Relaxed structures from a DFT study of the reaction Hf-O + H2O → Hf-OH + H-O of one molecule with one Hf-O bond in amorphous Hf2Si2O5N2

They can include metastable forms, forms that only their symmetry keeps from distorting, and reference structures, such as a clean host or a free molecule. Many lattices were held, and may come from another functional. Learned potentials proposed many of the starting structures, and made any amorphous part.

A cell of the film after the reaction (2 H, 20 Hf, 20 N, 51 O and 20 Si atoms), relaxed in r2SCAN+rVV10:
113
Lattice="11.4538 0.45 -0.1206 0.4542 11.0337 -0.2322 -0.1188 -0.2239 11.1051" pbc="T T T"
N 7.674 6.614 -0.189
Si 10.403 0.826 -0.115
O 1.982 6.858 -0.135
O 4.235 10.036 -0.129
N 7.503 10.177 -0.131
Hf 5.326 0.299 0.024
N 4.607 7.129 0.144
Si 7.603 4.939 0.301
O 9.545 1.931 0.719
Hf 10.825 3.986 0.698
Si 6.204 6.939 0.71
Hf 3.088 8.373 0.737
Hf 2.259 0.934 0.804
O 0.242 0.184 0.986
O 0.38 8.591 1.079
O 8.78 4.295 1.217
O 4.156 1.395 1.31
O 3.046 4.356 1.269
N 6.271 5.303 1.32
O 11.609 5.611 1.346
Si 7.457 9.62 1.483
O 6.762 8.141 1.705
N 2.684 10.296 1.87
O 6.239 10.668 1.878
O 6.601 2.637 1.972
Hf 11.076 7.371 1.955
O 8.837 9.768 2.274
H 8.322 7.025 2.386
O 1.774 2.281 2.475
Hf 8.559 2.447 2.482
Hf 0.716 10.014 2.504
Si 2.845 3.566 2.652
O 9.171 6.688 2.725
O 1.657 7.213 2.723
O 10.478 3.647 2.823
O 4.162 8.502 2.917
Hf 6.022 4.376 3.079
Hf 5.488 1.29 3.194
O 4.333 3.118 3.217
Si 3.53 10.02 3.292
N 10.509 0.951 3.51
O 10.928 9.15 3.509
O 7.587 1.002 3.584
O 4.98 5.967 3.722
N 7.939 3.93 3.93
N 2.21 4.374 4.019
O 11.181 6.49 4.039
Hf 0.202 2.08 4.08
Hf 9.356 10.643 4.121
Hf 9.65 5.15 4.158
Si 4.607 7.464 4.189
N 4.039 0.168 4.274
H 11.355 8.853 4.331
Hf 1.669 6.315 4.446
N 2.155 9.957 4.404
O 5.905 8.163 4.779
O 8.273 9.217 4.907
O 6.004 2.492 5.08
N 3.268 7.48 5.226
N 10.55 3.471 5.43
O 1.919 2.232 5.546
Si 2.494 3.805 5.579
Si 2.372 8.823 5.726
Si 7.008 8.765 5.764
Hf 2.878 0.415 5.919
Hf 8.022 3.052 5.932
O 8.664 5.434 5.926
O 8.509 1.138 6.04
O 0.903 7.996 5.965
O 10.533 10.228 6.008
O 3.992 3.825 6.178
Si 5.127 2.727 6.44
O 1.776 5.014 6.451
O 6.406 10.087 6.457
O 10.011 7.587 6.638
O 7.399 7.588 6.818
Si 11.013 8.833 6.774
O 4.369 1.349 6.927
Si 8.714 6.656 7.023
N 2.904 9.846 6.957
Si 10.807 3.532 7.114
N 6.353 2.905 7.584
N 9.254 3.1 7.744
O 11.219 4.984 7.671
Hf 9.584 0.566 7.78
O 0.543 2.115 7.91
Hf 6.092 0.464 8.013
Si 1.191 5.253 8.034
O 11.137 9.49 8.249
O 0.841 6.774 8.402
N 8.769 5.9 8.539
N 8.424 10.994 8.513
O 5.326 10.441 8.905
Si 8.866 4.216 9.002
Hf 3.323 9.963 8.987
O 2.19 4.615 9.097
O 8.64 8.395 9.201
Si 6.029 3.207 9.307
N 10.732 1.105 9.454
Si 0.726 1.53 9.47
N 2.189 0.707 9.736
O 4.789 4.13 9.731
O 5.755 1.652 9.841
Si 8.577 9.896 9.809
N 7.479 3.796 9.941
Si 8.786 6.941 9.917
O 10.084 4.278 10.059
Hf 0.318 7.838 10.059
O 1.986 8.969 10.118
O 10.03 10.161 10.579
Hf 3.324 5.147 10.709
O 10.19 7.152 10.791
O 0.809 2.355 10.939

A cell of the film with the gas or its products, at a minimum along the reaction's path (2 H, 20 Hf, 20 N, 51 O and 20 Si atoms), relaxed in r2SCAN+rVV10:
113
Lattice="11.4538 0.45 -0.1206 0.4542 11.0337 -0.2322 -0.1188 -0.2239 11.1051" pbc="T T T"
O 10.292 7.385 -0.211
N 7.673 6.568 -0.072
O 1.959 6.791 -0.112
O 4.273 9.914 -0.149
N 7.457 10.102 -0.108
Hf 5.296 0.237 0.034
Si 10.394 0.784 -0.015
N 4.571 7.044 0.195
Si 7.6 4.885 0.411
Hf 3.054 8.342 0.738
O 9.515 1.891 0.805
Hf 10.812 3.962 0.81
Si 6.153 6.862 0.775
Hf 2.236 0.916 0.895
O 0.224 0.166 1.103
O 0.531 8.559 1.082
O 4.153 1.345 1.342
O 2.989 4.313 1.345
O 8.784 4.295 1.361
N 6.26 5.244 1.423
O 11.459 5.618 1.493
Si 7.38 9.554 1.498
O 6.677 8.086 1.766
N 2.724 10.234 1.892
O 6.188 10.617 1.896
Hf 11.082 7.473 2.025
O 6.62 2.584 2.074
O 8.767 9.676 2.262
H 8.117 7.008 2.415
O 1.775 2.241 2.582
Hf 8.567 2.344 2.602
Hf 0.721 9.949 2.631
Si 2.832 3.55 2.745
O 1.609 7.126 2.793
O 10.497 3.545 2.925
O 8.9 6.916 3.008
O 4.153 8.422 2.989
Hf 5.488 1.23 3.233
Hf 6.04 4.315 3.196
O 4.325 3.082 3.28
Si 3.552 9.958 3.321
O 10.905 9.138 3.415
N 10.477 0.883 3.613
O 7.579 0.875 3.657
H 8.73 7.67 3.696
O 5.074 5.933 3.869
N 7.972 3.846 4.031
N 2.195 4.375 4.101
O 11.044 6.47 4.086
Hf 9.403 10.459 4.103
Hf 0.223 1.978 4.166
N 4.056 0.106 4.316
Hf 9.715 4.977 4.321
Si 4.577 7.411 4.285
N 2.163 9.928 4.439
Hf 1.542 6.304 4.547
O 8.319 8.818 4.729
O 5.78 8.209 4.961
O 5.994 2.487 5.143
N 3.203 7.412 5.268
N 10.606 3.426 5.529
O 1.93 2.194 5.609
Si 2.48 3.783 5.651
Si 7.083 8.666 5.76
Si 2.343 8.782 5.769
Hf 2.891 0.372 5.948
O 8.666 5.328 6.043
O 10.394 10.111 6.03
Hf 7.996 2.988 6.056
O 0.902 7.958 6.059
O 8.514 1.104 6.154
O 3.969 3.783 6.276
O 6.756 10.107 6.4
Si 5.115 2.69 6.508
O 1.729 4.971 6.521
O 10.021 7.478 6.719
Si 10.976 8.764 6.782
O 7.414 7.513 6.86
O 4.4 1.275 6.956
N 2.906 9.815 6.983
Si 8.716 6.573 7.117
Si 10.805 3.475 7.227
N 6.34 2.866 7.661
N 9.251 3.061 7.845
O 11.201 4.929 7.783
Hf 9.601 0.47 7.855
Hf 6.151 0.419 8.034
O 0.54 2.055 8
Si 1.175 5.202 8.112
O 11.109 9.466 8.252
O 0.819 6.72 8.471
N 8.748 5.851 8.646
N 8.447 10.97 8.621
O 5.339 10.392 8.865
Hf 3.324 9.936 9.009
Si 8.857 4.167 9.108
O 2.192 4.548 9.143
O 8.646 8.348 9.267
Si 6.023 3.15 9.395
N 10.734 1.044 9.549
Si 0.719 1.481 9.566
N 2.189 0.666 9.834
O 4.777 4.059 9.821
O 5.766 1.585 9.888
Si 8.579 9.848 9.886
N 7.471 3.74 10.049
Si 8.775 6.904 10.015
Hf 0.306 7.805 10.093
O 1.993 8.905 10.095
O 10.066 4.247 10.172
O 10.025 10.109 10.678
Hf 3.292 5.084 10.775
O 0.792 2.327 11.025

A cell of the film after the reaction (2 H, 20 Hf, 20 N, 51 O and 20 Si atoms), relaxed in r2SCAN+rVV10:
113
Lattice="11.4538 0.45 -0.1206 0.4542 11.0337 -0.2322 -0.1188 -0.2239 11.1051" pbc="T T T"
N 7.422 10.067 -0.184
N 7.699 6.59 -0.072
O 1.96 6.816 -0.132
Si 10.398 0.824 -0.039
N 4.587 6.998 0.138
Si 7.625 4.916 0.454
Hf 3.149 8.388 0.581
O 9.564 2.001 0.761
Hf 10.805 3.933 0.848
Si 6.159 6.852 0.77
Hf 2.239 0.962 0.899
O 0.493 8.611 0.979
O 0.224 0.197 1.086
O 4.174 1.338 1.269
O 2.888 4.316 1.327
N 6.268 5.245 1.438
Si 7.328 9.514 1.415
O 8.793 4.337 1.463
O 6.545 8.125 1.72
Hf 10.851 7.603 1.844
N 2.742 10.214 1.801
O 6.217 10.647 1.827
O 11.037 5.591 1.957
O 6.642 2.552 2.059
O 8.763 9.566 2.13
O 1.761 2.227 2.587
Hf 8.576 2.251 2.618
Hf 0.716 9.923 2.552
Si 2.796 3.543 2.733
O 1.291 7.032 2.791
O 10.503 3.377 2.92
O 9.058 6.917 2.931
O 4.079 8.379 2.95
Hf 5.473 1.22 3.165
O 4.305 3.072 3.215
Hf 6.032 4.289 3.205
O 10.869 9.077 3.348
Si 3.53 9.943 3.257
N 10.386 0.778 3.518
H 8.574 7.6 3.463
O 7.559 0.809 3.685
Hf 9.584 5.107 3.698
O 5.025 5.904 3.862
N 8.017 3.803 3.963
Hf 9.339 10.327 3.979
N 4.523 11.1 4.009
N 2.19 4.396 4.079
Hf 0.137 1.824 4.264
Si 4.508 7.382 4.256
N 2.122 9.977 4.36
Hf 1.488 6.287 4.533
O 8.18 8.838 4.693
O 11.016 6.124 4.797
O 5.669 8.187 4.984
O 6.029 2.674 5.072
N 3.098 7.426 5.205
O 1.95 2.196 5.59
N 10.435 2.994 5.624
Si 2.484 3.792 5.624
H 10.633 6.552 5.608
Si 2.276 8.835 5.701
Si 6.982 8.655 5.763
Hf 2.992 0.407 5.907
O 8.666 5.327 5.913
Hf 8.083 3.124 6.038
O 0.813 8.046 6.005
O 10.273 10.199 5.989
O 3.974 3.859 6.222
O 6.638 10.059 6.445
O 8.04 1.149 6.487
Si 5.172 2.833 6.458
O 1.771 4.968 6.526
O 9.968 7.522 6.662
Si 10.893 8.863 6.739
O 4.492 1.377 6.841
O 7.373 7.484 6.831
N 2.899 9.859 6.898
Si 8.666 6.525 7.031
Si 10.801 3.4 7.231
N 6.352 3.078 7.634
O 11.173 4.914 7.639
Hf 9.538 0.591 7.835
Hf 6.313 0.557 7.881
N 9.273 3.048 7.935
O 0.608 2.113 8.045
Si 1.15 5.162 8.074
O 11.092 9.492 8.215
O 0.782 6.68 8.427
N 8.748 5.845 8.594
N 8.468 10.983 8.642
O 5.348 10.545 8.756
Hf 3.39 10.007 8.918
Si 8.875 4.187 9.143
O 2.123 4.522 9.159
O 8.71 8.354 9.245
Si 6.048 3.229 9.37
N 10.748 1.061 9.529
Si 0.738 1.497 9.574
O 5.844 1.64 9.792
O 4.773 4.078 9.842
N 2.201 0.686 9.86
O 2.06 8.875 9.945
Si 8.587 9.849 9.871
Si 8.775 6.897 9.967
Hf 0.353 7.823 10.004
N 7.496 3.771 10.097
O 10.062 4.345 10.25
O 9.985 10.174 10.711
Hf 3.267 5.071 10.758
O 10.209 7.124 10.833
O 4.243 9.651 10.828
Hf 5.213 0.057 11.008
O 0.777 2.364 11.031

A cell of the film with the gas or its products, at a minimum along the reaction's path (2 H, 20 Hf, 20 N, 51 O and 20 Si atoms), relaxed in r2SCAN+rVV10:
113
Lattice="11.4538 0.45 -0.1206 0.4542 11.0337 -0.2322 -0.1188 -0.2239 11.1051" pbc="T T T"
N 7.621 6.598 -0.159
O 10.289 7.401 -0.211
O 1.956 6.792 -0.129
O 4.245 9.982 -0.118
N 7.463 10.097 -0.105
Hf 5.315 0.256 0.04
Si 10.4 0.835 -0.028
N 4.563 7.083 0.198
Si 7.566 4.916 0.317
O 9.549 1.976 0.791
Hf 10.865 3.979 0.772
Si 6.15 6.886 0.762
Hf 3.029 8.35 0.758
Hf 2.269 0.907 0.865
O 0.24 0.198 1.074
O 0.552 8.588 1.056
O 4.179 1.369 1.346
O 3.023 4.327 1.312
O 8.807 4.445 1.288
N 6.256 5.248 1.37
O 11.527 5.633 1.444
Si 7.394 9.544 1.502
O 6.708 8.07 1.78
N 2.722 10.259 1.897
O 6.213 10.619 1.906
H 8.864 5.769 1.989
Hf 11.122 7.484 1.991
O 6.661 2.603 2.06
O 8.783 9.614 2.27
O 1.794 2.262 2.542
Hf 8.606 2.365 2.614
O 9.036 6.582 2.61
H 8.251 7.183 2.564
Hf 0.729 9.989 2.615
Si 2.856 3.566 2.711
O 1.671 7.146 2.748
O 10.501 3.613 2.898
O 4.175 8.457 2.97
Hf 5.511 1.245 3.223
Hf 6.057 4.331 3.156
O 4.349 3.101 3.257
Si 3.563 9.984 3.318
O 10.945 9.149 3.393
O 7.627 0.891 3.624
N 10.501 0.937 3.572
O 5.046 5.935 3.793
N 8.003 3.886 4.013
Hf 0.247 2.028 4.117
N 2.207 4.39 4.064
O 11.08 6.502 4.063
Hf 9.423 10.438 4.087
Si 4.598 7.42 4.244
N 4.069 0.135 4.308
Hf 9.757 5.022 4.375
N 2.179 9.946 4.436
Hf 1.582 6.332 4.509
O 5.852 8.144 4.898
O 8.286 9.049 4.887
O 6.011 2.486 5.119
N 3.237 7.434 5.246
N 10.63 3.443 5.508
O 1.949 2.217 5.58
Si 2.5 3.803 5.614
Si 7.031 8.71 5.811
Si 2.37 8.796 5.759
Hf 2.902 0.39 5.945
Hf 8.005 2.991 6.036
O 8.669 5.375 6.043
O 10.499 10.176 6.011
O 0.936 7.96 6.051
O 8.484 1.101 6.157
O 3.995 3.818 6.224
Si 5.125 2.713 6.479
O 1.754 4.994 6.487
O 6.515 10.079 6.478
O 10.025 7.531 6.69
Si 11.01 8.799 6.763
O 7.41 7.548 6.891
O 4.389 1.325 6.958
N 2.934 9.823 6.976
Si 8.726 6.625 7.113
Si 10.833 3.483 7.202
N 6.352 2.891 7.629
O 11.232 4.938 7.749
Hf 9.604 0.487 7.838
N 9.272 3.078 7.81
Hf 6.136 0.448 8.039
O 0.563 2.06 7.972
Si 1.203 5.218 8.079
O 11.12 9.478 8.248
O 0.831 6.729 8.449
N 8.795 5.878 8.632
N 8.439 10.973 8.594
O 5.342 10.424 8.908
Hf 3.342 9.939 9.005
Si 8.898 4.188 9.072
O 2.224 4.57 9.109
O 8.682 8.377 9.254
Si 6.036 3.175 9.357
N 10.733 1.079 9.53
Si 0.734 1.492 9.541
N 2.194 0.667 9.804
O 4.813 4.11 9.79
O 5.767 1.621 9.879
Si 8.581 9.872 9.88
N 7.501 3.743 9.997
Si 8.779 6.932 9.998
O 10.112 4.238 10.129
Hf 0.32 7.809 10.07
O 2.008 8.901 10.084
O 10.008 10.173 10.687
Hf 3.31 5.112 10.751
O 0.834 2.346 10.993

A cell of the film with the gas or its products, at a minimum along the reaction's path (2 H, 20 Hf, 20 N, 51 O and 20 Si atoms), relaxed in r2SCAN+rVV10:
113
Lattice="11.4538 0.45 -0.1206 0.4542 11.0337 -0.2322 -0.1188 -0.2239 11.1051" pbc="T T T"
N 7.626 6.567 -0.148
O 1.901 6.736 -0.081
N 7.489 10.135 -0.051
Si 10.441 0.783 -0.044
O 4.226 10.082 -0.02
Hf 5.337 0.273 0.111
N 4.522 7.035 0.199
Si 7.588 4.882 0.347
H 10.931 6.353 0.404
Si 6.119 6.832 0.737
O 9.639 1.957 0.777
Hf 10.769 3.978 0.753
Hf 2.302 0.812 0.911
Hf 2.984 8.183 0.958
O 0.268 0.106 1.057
O 11.703 8.945 1.117
O 8.746 4.237 1.29
O 2.982 4.272 1.296
N 6.23 5.199 1.341
O 11.102 5.923 1.299
O 4.203 1.331 1.454
Si 7.417 9.449 1.503
O 6.62 8.033 1.745
N 2.693 10.206 1.967
O 6.307 10.559 2.006
O 6.646 2.54 2.063
O 8.894 9.264 2.147
Hf 10.406 7.802 2.317
O 1.83 2.209 2.568
Hf 8.603 2.354 2.564
Hf 0.723 9.963 2.623
Si 2.872 3.523 2.71
O 2.008 7.224 2.653
H 7.876 6.948 2.829
O 10.573 3.69 2.859
O 8.768 6.615 3.04
O 4.242 8.489 3.003
Hf 6.064 4.313 3.137
Hf 5.523 1.202 3.269
O 4.368 3.11 3.277
Si 3.563 9.973 3.384
O 7.688 0.827 3.581
N 10.536 0.966 3.557
O 10.951 9.227 3.638
O 5.11 5.946 3.8
O 11.085 6.565 3.919
N 8.003 3.813 3.994
N 2.193 4.396 4.029
Hf 0.259 2.081 4.133
Hf 9.666 5.093 4.224
Hf 1.628 6.393 4.322
Si 4.627 7.422 4.262
Hf 9.502 10.636 4.315
N 4.046 0.15 4.36
N 2.195 9.913 4.509
O 8.278 9.194 4.829
O 5.87 8.19 4.884
O 6.043 2.413 5.13
N 3.262 7.4 5.265
N 10.61 3.474 5.492
O 1.948 2.236 5.583
Si 2.501 3.831 5.599
Si 2.402 8.754 5.828
Si 7.054 8.77 5.767
Hf 2.857 0.375 5.997
Hf 8.037 3.027 6.005
O 8.654 5.348 5.975
O 8.616 1.132 6.073
O 0.948 7.951 6.072
O 10.524 10.19 6.15
O 4.019 3.806 6.166
Si 5.13 2.689 6.469
O 1.759 5 6.481
O 6.534 10.106 6.496
O 10.043 7.511 6.668
O 7.45 7.573 6.786
Si 11.051 8.763 6.841
O 4.367 1.325 6.985
Si 8.722 6.608 7.025
N 2.955 9.789 7.055
Si 10.836 3.512 7.181
N 6.353 2.874 7.626
O 11.204 4.974 7.747
N 9.28 3.063 7.811
Hf 9.586 0.555 7.89
O 0.566 2.099 7.993
Hf 6.053 0.434 8.095
Si 1.196 5.232 8.057
O 11.115 9.398 8.341
N 8.669 5.856 8.537
O 0.883 6.749 8.461
N 8.407 11.032 8.611
Si 8.841 4.193 9.039
O 5.322 10.385 8.982
O 2.179 4.546 9.109
Hf 3.307 9.901 9.119
O 8.456 8.406 9.197
Si 6.016 3.176 9.349
N 10.768 1.059 9.525
Si 0.746 1.517 9.56
N 2.188 0.668 9.844
O 4.781 4.11 9.751
O 5.717 1.634 9.907
Si 8.649 6.938 9.867
Si 8.544 9.884 9.864
N 7.475 3.742 9.988
O 10.039 4.295 10.126
Hf 0.336 7.776 10.138
O 1.988 8.915 10.299
O 10.105 7.159 10.607
O 9.994 10.154 10.649
Hf 3.279 5.064 10.733
O 0.766 2.373 11.012

A cell of the film after the reaction (2 H, 20 Hf, 20 N, 51 O and 20 Si atoms), relaxed in r2SCAN+rVV10:
113
Lattice="11.4538 0.45 -0.1206 0.4542 11.0337 -0.2322 -0.1188 -0.2239 11.1051" pbc="T T T"
N 7.552 6.58 -0.171
O 10.138 7.459 -0.237
N 7.46 10.092 -0.087
Si 10.425 0.806 -0.015
O 1.808 6.635 -0.002
O 4.197 10.11 -0.023
Hf 5.331 0.265 0.103
N 4.463 7.017 0.216
Si 7.579 4.904 0.351
Si 6.071 6.828 0.742
O 9.619 1.969 0.805
Hf 10.812 4.059 0.767
Hf 2.308 0.804 0.923
H 0.758 5.834 0.961
Hf 2.91 8.149 1.005
O 0.264 0.124 1.074
O 0.361 8.512 1.226
O 2.984 4.258 1.312
O 8.785 4.311 1.276
N 6.22 5.199 1.355
O 11.456 5.881 1.381
O 4.215 1.335 1.456
Si 7.407 9.424 1.476
O 6.577 8.032 1.744
N 2.695 10.191 1.97
O 6.329 10.564 1.991
O 6.66 2.561 2.082
O 8.891 9.218 2.084
Hf 10.427 7.78 2.188
O 1.832 2.201 2.585
Hf 8.62 2.385 2.583
Si 2.869 3.515 2.731
H 7.922 6.875 2.703
O 2.014 7.179 2.676
Hf 0.722 9.996 2.653
O 10.551 3.71 2.876
O 8.821 6.585 2.943
O 4.232 8.478 3.022
Hf 6.059 4.315 3.157
Hf 5.533 1.201 3.263
O 4.365 3.103 3.294
Si 3.565 9.969 3.388
O 7.707 0.835 3.577
N 10.543 0.989 3.586
O 10.918 9.232 3.567
O 5.088 5.938 3.814
O 11.064 6.598 3.925
N 7.998 3.851 4.014
N 2.18 4.383 4.05
Hf 0.258 2.112 4.142
Hf 9.667 5.126 4.26
Si 4.613 7.413 4.281
Hf 9.501 10.633 4.319
N 4.051 0.147 4.358
Hf 1.601 6.377 4.354
N 2.19 9.914 4.511
O 8.267 9.193 4.817
O 5.861 8.164 4.916
O 6.047 2.421 5.135
N 3.245 7.397 5.279
N 10.603 3.49 5.505
O 1.945 2.238 5.609
Si 2.501 3.831 5.621
Si 2.396 8.758 5.836
Si 7.054 8.766 5.774
Hf 2.86 0.377 5.998
Hf 8.039 3.042 6.018
O 8.655 5.375 6.018
O 8.617 1.146 6.077
O 0.942 7.958 6.094
O 4.02 3.809 6.184
O 10.521 10.199 6.158
Si 5.135 2.691 6.476
O 1.76 5.014 6.493
O 6.535 10.111 6.487
O 10.049 7.527 6.684
O 7.46 7.595 6.822
Si 11.048 8.78 6.86
O 4.37 1.327 6.986
Si 8.733 6.632 7.077
N 2.954 9.795 7.057
Si 10.833 3.51 7.192
N 6.356 2.874 7.634
N 9.276 3.077 7.824
O 11.214 4.966 7.755
Hf 9.58 0.574 7.899
O 0.552 2.086 8.005
Hf 6.046 0.426 8.096
Si 1.195 5.233 8.075
O 11.121 9.41 8.362
O 0.839 6.73 8.515
N 8.732 5.891 8.6
N 8.406 11.028 8.611
O 5.296 10.387 8.972
Si 8.865 4.21 9.062
O 2.204 4.55 9.103
Hf 3.281 9.879 9.131
O 8.546 8.405 9.199
Si 6.038 3.167 9.358
N 10.738 1.076 9.548
Si 0.723 1.516 9.58
O 4.795 4.089 9.774
N 2.148 0.64 9.86
O 5.737 1.625 9.915
Si 8.553 9.886 9.868
N 7.49 3.749 9.998
Si 8.663 6.962 9.952
O 10.077 4.304 10.127
Hf 0.268 7.767 10.174
O 1.991 8.807 10.285
Hf 3.293 5.031 10.743
O 9.987 10.169 10.68
O 0.765 2.385 11.024

A cell of the film with the gas or its products, at a minimum along the reaction's path (2 H, 20 Hf, 20 N, 51 O and 20 Si atoms), relaxed in r2SCAN+rVV10:
113
Lattice="11.173 -0.1768 -0.0694 -0.1798 10.9036 -0.0753 -0.0705 -0.0753 11.4822" pbc="T T T"
Si 7.151 10.219 -0.103
H 10.238 2.314 -0.024
O 7.735 0.89 0.115
O 3.365 8.677 0.28
O 4.85 5.019 0.469
O 9.637 6.185 0.486
N 5.776 7.55 0.607
Hf 9.841 8.3 0.696
O 4.197 0.258 0.977
O 0.693 4.64 0.96
O 10.375 10.22 0.988
N 6.609 3.313 1.051
Hf 3.814 6.701 1.113
Si 7.487 1.939 1.386
O 6.914 9.87 1.531
O 1.388 1.456 1.658
Si 6.732 8.227 1.799
O 9.015 2.175 1.96
O 0.07 7.622 2.042
O 8.296 7.755 2.035
Si 0.41 0.226 2.119
O 3.186 4.939 2.183
Hf 1.867 3.47 2.295
Hf 10.516 5.472 2.351
O 3.64 2.409 2.489
Hf 5.038 3.947 2.456
O 6.63 1.325 2.632
Hf 3.227 0.443 2.711
O 5.81 5.726 2.92
N 3.22 7.561 2.918
N 1.284 10.105 2.868
O 8.745 5.188 3.033
N 11.033 3.567 3.193
O 10.765 0.769 3.331
Si 9.974 2.265 3.255
N 6.227 8.273 3.44
Hf 1.35 8.06 3.6
N 4.331 9.995 3.636
Si 4.514 8.238 3.742
Hf 6.376 10.632 3.651
Hf 7.414 6.399 3.829
O 2.199 3.679 4.333
O 5.386 3.603 4.409
N 0.125 6.369 4.543
O 8.113 10.718 4.506
O 10.763 8.737 4.619
N 2.709 0.865 4.829
O 9.324 2.267 4.751
Hf 0.614 10.739 4.934
Si 2.33 2.402 5.349
O 8.776 7.02 5.299
O 4.347 7.887 5.347
Hf 0.124 4.281 5.38
Si 10.354 7.382 5.434
O 1.98 9.236 5.355
O 5.71 0.739 5.522
Si 9.017 0.835 5.606
Hf 3.793 10.154 5.635
O 0.771 2.358 5.831
Si 5.671 4.395 5.755
N 6.771 5.713 5.77
N 10.368 0.041 6.232
O 4.338 5.322 6.339
O 3.229 2.928 6.593
O 1.695 5.097 6.631
O 7.981 1.388 6.707
Si 6.367 1.546 6.821
O 5.464 9.359 6.809
N 5.933 3.232 6.998
Si 3.137 4.469 7.039
N 10.162 4.671 6.999
Hf 5.567 7.289 6.964
Hf 8.425 5.912 7.207
N 10.322 7.426 7.218
O 3.55 0.025 7.557
Si 10.73 0.351 7.839
O 7.549 7.819 7.878
Hf 0.55 6.123 7.986
O 10.459 1.887 8.104
O 1.125 0.245 8.319
O 6.042 0.855 8.256
O 7.988 4.006 8.405
O 6.202 5.705 8.366
Si 6.344 4.045 8.46
O 1.87 7.514 8.523
O 3.284 4.54 8.633
Hf 4.951 10.074 8.589
Si 2.624 0.46 8.844
O 4.934 7.899 8.837
O 9.678 10.312 8.754
Hf 9.35 8.397 8.855
Hf 9.962 3.495 8.965
O 3.117 1.93 9.281
O 8.961 6.288 9.423
N 0.388 4.912 9.62
Si 3.632 3.393 9.754
N 5.409 3.529 9.84
N 2.997 10.173 9.854
Hf 6.4 7.486 10.2
Hf 1.79 8.193 10.313
O 10.895 8.175 10.384
H 10.389 1.004 10.532
N 5.609 9.84 10.576
O 10.648 1.933 10.667
O 9.074 3.837 10.774
Si 8.755 5.385 10.791
N 8.068 8.809 10.76
O 7.098 5.476 10.915
O 2.586 3.734 10.973
Si 1.398 4.946 10.998
N 2.17 6.429 11.243
Si 6.037 4.211 11.294
Si 4.002 9.983 11.253

A cell of the film with the gas or its products, at a minimum along the reaction's path (2 H, 20 Hf, 20 N, 51 O and 20 Si atoms), relaxed in r2SCAN+rVV10:
113
Lattice="11.173 -0.1768 -0.0694 -0.1798 10.9036 -0.0753 -0.0705 -0.0753 11.4822" pbc="T T T"
Si 7.103 10.21 -0.092
O 7.735 0.86 0.153
O 3.37 8.723 0.359
O 4.84 4.975 0.507
O 9.621 6.164 0.537
N 5.799 7.512 0.576
Hf 9.809 8.3 0.732
O 4.114 0.327 1.034
O 0.727 4.676 1.021
N 6.588 3.258 1.101
O 10.336 10.193 1.072
Hf 3.862 6.7 1.168
Si 7.508 1.905 1.414
O 6.871 9.838 1.545
O 1.351 1.475 1.693
Si 6.712 8.193 1.798
O 9.016 2.185 1.983
O 0.047 7.619 2.069
O 8.273 7.737 2.068
Si 0.376 0.241 2.159
O 3.194 4.92 2.241
Hf 1.853 3.475 2.378
Hf 10.506 5.467 2.379
Hf 5.037 3.917 2.506
O 3.611 2.407 2.595
O 6.657 1.287 2.671
Hf 3.187 0.444 2.787
O 5.804 5.706 2.948
N 1.254 10.115 2.913
N 3.197 7.535 2.963
O 8.733 5.181 3.064
Si 9.945 2.274 3.285
N 11.01 3.574 3.268
O 10.756 0.783 3.389
N 6.183 8.245 3.433
Hf 1.333 8.055 3.619
Hf 6.328 10.578 3.637
N 4.285 9.977 3.683
Si 4.485 8.217 3.784
Hf 7.41 6.389 3.859
O 2.162 3.658 4.418
O 5.414 3.581 4.454
O 8.059 10.563 4.527
N 0.137 6.391 4.575
O 9.191 2.193 4.725
O 10.728 8.735 4.653
N 2.64 0.86 4.92
Hf 0.589 10.7 4.977
O 8.78 6.993 5.329
Hf 0.184 4.347 5.428
O 4.361 7.87 5.389
O 1.96 9.196 5.389
O 5.641 0.717 5.54
Si 8.959 0.749 5.532
Si 2.284 2.396 5.466
Si 10.346 7.377 5.468
Hf 3.77 10.12 5.696
Si 5.709 4.372 5.798
N 6.813 5.678 5.812
O 0.754 2.458 6.04
N 10.337 0.091 6.239
O 4.396 5.319 6.384
O 3.262 2.94 6.642
O 7.909 1.288 6.672
O 1.772 5.17 6.651
Si 6.283 1.508 6.839
O 5.431 9.345 6.869
N 5.963 3.207 7.041
Hf 5.615 7.278 7.003
Si 3.18 4.487 7.076
N 10.244 4.661 7.066
Hf 8.464 5.849 7.255
N 10.329 7.41 7.252
O 3.492 -0.019 7.613
H 8.875 1.693 7.665
Si 10.654 0.365 7.868
O 7.566 7.779 7.865
Hf 0.628 6.203 8.002
O 9.775 1.743 8.149
O 1.084 0.461 8.222
O 5.997 0.819 8.274
O 6.245 5.671 8.427
Si 6.405 4.003 8.512
O 8.048 3.961 8.458
O 1.91 7.61 8.588
O 3.304 4.561 8.671
Hf 4.891 10.043 8.659
O 9.754 10.205 8.745
Si 2.562 0.498 8.873
O 4.998 7.875 8.894
Hf 9.35 8.346 8.904
Hf 10.184 3.5 9.105
O 3.152 1.934 9.309
O 8.86 6.296 9.506
N 0.441 5.125 9.694
Si 3.647 3.401 9.779
N 5.42 3.5 9.871
N 2.891 10.207 9.921
O 0.213 2.316 9.991
Hf 6.479 7.347 10.187
O 10.876 8.148 10.446
Hf 1.78 8.22 10.404
H 0.949 2.467 10.596
N 5.529 9.954 10.629
O 9.208 3.804 10.811
Si 8.775 5.325 10.845
N 8.023 8.798 10.764
O 2.568 3.744 10.983
O 7.12 5.369 10.981
Si 1.439 5.016 11.07
Si 6.022 4.148 11.344
N 2.243 6.464 11.321
Si 3.942 10.052 11.311
